Relaxed crystal structures

LiMnN (P42/mmc), relaxed in r2SCAN:
{"group": "P4_2/mmc", "cell": {"a": 3.474, "c": 4.926}, "sites": [["Li", "2f", 0.5, 0.5, 0.25], ["Mn", "2e", 0, 0, 0.25], ["N", "2c", 0, 0.5, 0]]}

CaMnN (P42/mmc), relaxed in r2SCAN:
{"group": "P4_2/mmc", "cell": {"a": 3.754, "c": 6.898}, "sites": [["Ca", "2e", 0, 0, 0.25], ["Mn", "2b", 0.5, 0.5, 0], ["N", "2c", 0, 0.5, 0]]}

CaCrN (P42/mmc), relaxed in r2SCAN:
{"group": "P4_2/mmc", "cell": {"a": 3.763, "c": 6.923}, "sites": [["Ca", "2e", 0, 0, 0.25], ["Cr", "2b", 0.5, 0.5, 0], ["N", "2c", 0, 0.5, 0]]}

LiMnN (Fddd), relaxed in r2SCAN:
{"group": "Fddd", "origin": 1, "cell": {"a": 7.087, "b": 6.904, "c": 9.819}, "sites": [["Li", "16g", 0, 0, 0.3836], ["Mn", "16g", 0, 0, 0.1293], ["N", "16e", 0.2385, 0, 0]]}

MgCoN (P42/mmc), relaxed in r2SCAN:
{"group": "P4_2/mmc", "cell": {"a": 3.474, "c": 6.053}, "sites": [["Mg", "2e", 0, 0, 0.25], ["Co", "2b", 0.5, 0.5, 0], ["N", "2c", 0, 0.5, 0]]}
